Relaxed surfaces of Ba2Nb5O9 (P4/mmm)

Miller indices refer to the conventional cell with roughly a = 4.2 Å, c = 12.2 Å. A slab's termination, or an adsorbate's site, needn't be the most stable one. Unless it was free, the lattice is the bulk crystal's, which may come from another functional.

A (001) slab (2 Ba, 5 Nb and 9 O atoms), relaxed in PBEsol with the first 5 atoms held:
16
Lattice="4.1519 0 0 0 4.1519 0 0 0 26.0292" pbc="T T F"
O 2.076 2.076 11.909
Ba 0 0 11.982
O 2.076 0 13.92
O 0 2.076 13.92
Nb 2.076 2.076 14.028
O 2.076 2.076 7.968
Ba 0 0 8.097
O 2.076 0 9.908
O 0 2.076 9.908
Nb 2.076 2.076 9.922
O 0 0 15.989
Nb 2.076 0 16.055
Nb 0 2.076 16.055
Nb 2.076 2.076 18.001
O 2.076 0 18.098
O 0 2.076 18.098

A (100) slab (6 Ba, 15 Nb and 27 O atoms), relaxed in PBEsol with the first 16 atoms held:
48
Lattice="4.1519 0 0 0 12.1673 0 0 0 26.1797" pbc="T T F"
O 2.076 0 12.052
Ba 0 2.041 12.052
O 2.076 3.979 12.052
O 0 6.084 12.052
Nb 2.076 6.084 12.052
O 2.076 8.188 12.052
Ba 0 10.126 12.052
O 0 0 14.128
Nb 2.076 0 14.128
O 2.076 1.968 14.128
O 0 3.979 14.128
Nb 2.076 4.086 14.128
Nb 0 6.084 14.128
Nb 2.076 8.081 14.128
O 0 8.188 14.128
O 2.076 10.199 14.128
O 0 6.084 7.838
O 2.076 3.972 7.911
O 2.076 8.195 7.911
O 2.076 0 8.009
Nb 2.076 6.084 7.958
Ba 0 2.158 8.058
Ba 0 10.009 8.058
Nb 2.076 0 9.932
Nb 2.076 4.121 9.935
Nb 0 6.084 9.898
Nb 2.076 8.047 9.935
O 0 0 9.971
O 2.076 1.987 9.97
O 0 3.981 9.991
O 0 8.187 9.991
O 2.076 10.181 9.97
O 2.076 0 16.155
O 0 6.084 16.248
Ba 0 2.08 16.271
O 2.076 3.98 16.255
Nb 2.076 6.084 16.305
O 2.076 8.187 16.255
Ba 0 10.087 16.271
O 0 0 18.098
Nb 2.076 0 18.056
O 2.076 1.952 18.198
O 2.076 10.215 18.198
Nb 2.076 4.076 18.252
Nb 0 6.084 18.254
Nb 2.076 8.091 18.252
O 0 4.018 18.491
O 0 8.149 18.491

A (201) slab (10 Ba, 25 Nb and 45 O atoms), relaxed in PBEsol with the first 29 atoms held:
80
Lattice="4.1519 0 0 0 24.6862 0 0 0 26.0196" pbc="T T F"
O 2.076 9.705 11.318
Ba 0 21.976 11.306
O 0 11.645 11.649
Nb 2.076 11.645 11.649
O 2.076 23.988 11.649
Ba 0 1.314 11.993
O 2.076 13.585 11.98
O 2.076 3.224 12.319
O 0 15.567 12.319
Nb 2.076 15.673 12.337
O 0 5.299 12.673
Nb 2.076 5.299 12.673
Nb 0 17.642 12.673
O 2.076 7.373 13.027
Nb 2.076 19.611 13.009
O 0 19.716 13.027
Ba 0 9.284 13.353
O 2.076 21.699 13.365
O 2.076 11.296 13.696
O 0 23.639 13.696
Nb 2.076 23.639 13.696
O 2.076 0.892 14.027
Ba 0 13.308 14.039
O 0 2.875 14.365
Nb 2.076 2.981 14.383
O 2.076 15.218 14.365
Nb 0 4.95 14.719
O 0 17.293 14.719
Nb 2.076 17.293 14.719
O 0 16.459 7.914
Ba 0 2.267 8.077
O 2.076 3.96 8.225
Nb 2.076 16.555 8.273
O 0 6.022 8.527
Nb 2.076 6.024 8.653
Nb 0 18.385 8.662
O 0 20.438 8.713
O 2.076 8.09 8.956
Nb 2.076 20.307 8.963
O 2.076 22.381 9.32
Ba 0 9.85 9.398
O 0 24.374 9.636
O 2.076 1.587 9.734
O 2.076 11.987 9.739
Nb 2.076 24.241 9.724
Ba 0 13.938 10.054
O 2.076 15.893 10.174
O 0 3.576 10.29
Nb 2.076 3.721 10.251
Nb 0 5.67 10.562
O 0 18.014 10.629
Nb 2.076 17.999 10.563
Nb 2.076 7.6 10.936
O 2.076 20.075 10.949
O 0 7.722 10.997
O 0 7.045 15.02
Nb 2.076 6.935 15.064
O 2.076 19.36 15.102
O 2.076 9.015 15.287
Ba 0 21.256 15.429
O 0 10.925 15.643
O 2.076 23.219 15.656
Nb 2.076 11.001 15.855
O 2.076 12.944 15.958
Nb 2.076 14.983 16.334
O 2.076 2.655 16.386
O 0 14.877 16.578
Ba 0 1.02 16.716
Nb 2.076 4.697 16.67
Nb 0 16.942 16.681
O 0 4.635 16.769
Nb 2.076 18.915 17.036
O 2.076 6.722 17.07
Ba 0 8.648 17.291
O 0 18.915 17.298
O 2.076 20.943 17.392
O 0 22.913 17.529
Nb 2.076 22.944 17.52
O 2.076 10.359 17.566
O 2.076 24.676 18.124
